Relaxed crystal structures

NaMnZr2F11 (C2/m), relaxed in PBE:
{"group": "C2/m", "cell": {"a": 9.322, "b": 6.906, "c": 7.902, "beta": 115.97}, "sites": [["Na", "2a", 0, 0, 0], ["Mn", "2c", 0, 0, 0.5], ["Zr", "4i", 0.4969, 0, 0.7661], ["F", "2d", 0, 0.5, 0.5], ["F", "4g", 0, 0.3314, 0], ["F", "4i", 0.254, 0, 0.6491], ["F", "4i", 0.2687, 0, 0.111], ["F", "8j", 0.0122, 0.2103, 0.3071]]}

CsMnF4 (P4/mbm), relaxed in PBE:
{"group": "P4/mbm", "cell": {"a": 5.762, "c": 6.495}, "sites": [["Cs", "2b", 0, 0, 0.5], ["Mn", "2d", 0, 0.5, 0], ["F", "4g", 0.2307, 0.7307, 0], ["F", "4f", 0, 0.5, 0.285]]}

Mn3CrF10 (P-1), relaxed in PBE:
{"group": "P-1", "cell": {"a": 5.509, "b": 5.279, "c": 7.814, "alpha": 109.05, "beta": 114.51, "gamma": 71.56}, "sites": [["Cr", "1a", 0, 0, 0], ["Mn", "1b", 0, 0, 0.5], ["Mn", "2i", 0.4707, 0.5319, 0.2297], ["F", "2i", 0.1292, 0.8886, 0.243], ["F", "2i", 0.6914, 0.2837, 0.0383], ["F", "2i", 0.7253, 0.3173, 0.4402], ["F", "2i", 0.218, 0.2728, 0.1198], ["F", "2i", 0.7299, 0.7872, 0.3574]]}

Mn2F5 (P-1), relaxed in PBE:
{"group": "P-1", "cell": {"a": 5.473, "b": 5.304, "c": 7.984, "alpha": 110.48, "beta": 114.4, "gamma": 71.03}, "sites": [["Mn", "1a", 0, 0, 0], ["Mn", "1b", 0, 0, 0.5], ["Mn", "2i", 0.4715, 0.5315, 0.2279], ["F", "2i", 0.1526, 0.8641, 0.2602], ["F", "2i", 0.6876, 0.2913, 0.0385], ["F", "2i", 0.7295, 0.3099, 0.4211], ["F", "2i", 0.224, 0.2692, 0.1169], ["F", "2i", 0.7316, 0.782, 0.3541]]}

CsMn2F6 (Fd-3m), relaxed in PBE:
{"group": "Fd-3m", "origin": 2, "cell": {"a": 10.714}, "sites": [["Cs", "8a", 0.125, 0.125, 0.125], ["Mn", "16d", 0.5, 0.5, 0.5], ["F", "48f", 0.4339, 0.125, 0.125]]}

Mn2FeF6 (C2/m), relaxed in PBE:
{"group": "C2/m", "cell": {"a": 5.365, "b": 9.489, "c": 4.565, "beta": 91.09}, "sites": [["Fe", "2a", 0, 0, 0], ["Mn", "4h", 0, 0.333, 0.5], ["F", "4i", 0.3185, 0, 0.2528], ["F", "8j", 0.8307, 0.165, 0.2582]]}

Mn3FeF10 (P-1), relaxed in PBE:
{"group": "P-1", "cell": {"a": 5.498, "b": 5.297, "c": 7.812, "alpha": 109.51, "beta": 114.16, "gamma": 71.82}, "sites": [["Fe", "1a", 0, 0, 0], ["Mn", "1b", 0, 0, 0.5], ["Mn", "2i", 0.4718, 0.5319, 0.2277], ["F", "2i", 0.1369, 0.88, 0.249], ["F", "2i", 0.6846, 0.2884, 0.0383], ["F", "2i", 0.7313, 0.3137, 0.4312], ["F", "2i", 0.2208, 0.2804, 0.1244], ["F", "2i", 0.7274, 0.7872, 0.356]]}

LiMn3FeF10 (C2), relaxed in PBE:
{"group": "C2", "cell": {"a": 5.116, "b": 15.939, "c": 4.599, "beta": 90.19}, "sites": [["Fe", "2a", 0, 0, 0], ["Li", "2a", 0, 0.2176, 0], ["Mn", "2b", 0, 0.4023, 0.5], ["Mn", "2b", 0, 0.6034, 0.5], ["Mn", "2b", 0, 0.7943, 0.5], ["F", "4c", 0.3182, -0.0004, 0.2654], ["F", "4c", 0.3175, 0.1988, 0.2692], ["F", "4c", 0.3414, 0.4067, 0.2494], ["F", "4c", 0.318, 0.588, 0.2239], ["F", "4c", 0.3299, 0.8075, 0.2577]]}

LiMn2FeF8 (Immm), relaxed in PBE:
{"group": "Immm", "cell": {"a": 6.795, "b": 6.727, "c": 6.429}, "sites": [["Fe", "2a", 0, 0, 0], ["Li", "2c", 0.5, 0.5, 0], ["Mn", "4j", 0.5, 0, 0.2407], ["F", "8m", 0.1961, 0, 0.231], ["F", "4g", 0, 0.3008, 0], ["F", "4h", 0, 0.2946, 0.5]]}

ZnCoMn2F8 (Immm), relaxed in PBE:
{"group": "Immm", "cell": {"a": 6.886, "b": 6.861, "c": 6.514}, "sites": [["Co", "2a", 0, 0, 0], ["Zn", "2c", 0.5, 0.5, 0], ["Mn", "4j", 0.5, 0, 0.25], ["F", "8m", 0.1908, 0, 0.251], ["F", "4g", 0, 0.2976, 0], ["F", "4h", 0, 0.2995, 0.5]]}

ZnMn2FeF8 (Immm), relaxed in PBE:
{"group": "Immm", "cell": {"a": 6.87, "b": 6.842, "c": 6.594}, "sites": [["Fe", "2a", 0, 0, 0], ["Zn", "2c", 0.5, 0.5, 0], ["Mn", "4j", 0.5, 0, 0.25], ["F", "8m", 0.1928, 0, 0.257], ["F", "4g", 0, 0.2951, 0], ["F", "4h", 0, 0.3014, 0.5]]}

ZnNiMn2F8 (Immm), relaxed in PBE:
{"group": "Immm", "cell": {"a": 6.865, "b": 6.853, "c": 6.449}, "sites": [["Ni", "2a", 0, 0, 0], ["Zn", "2c", 0.5, 0.5, 0], ["Mn", "4j", 0.5, 0, 0.2515], ["F", "8m", 0.1917, 0, 0.2464], ["F", "4g", 0, 0.298, 0], ["F", "4h", 0, 0.2981, 0.5]]}
